Relaxed crystal structures

CuTaO3 (C2/m), relaxed in r2SCAN0:
{"group": "C2/m", "cell": {"a": 9.482, "b": 8.48, "c": 6.809, "beta": 89.29}, "sites": [["Cu", "4g", 0, 0.1677, 0], ["Cu", "4i", 0.2259, 0, 0.2083], ["Ta", "4h", 0, 0.2, 0.5], ["Ta", "4i", 0.2491, 0, 0.7263], ["O", "4i", 0.1296, 0, 0.4447], ["O", "4i", 0.3125, 0, 0.9721], ["O", "8j", 0.0929, 0.1628, 0.7556], ["O", "8j", 0.1321, 0.3381, 0.3925]]}
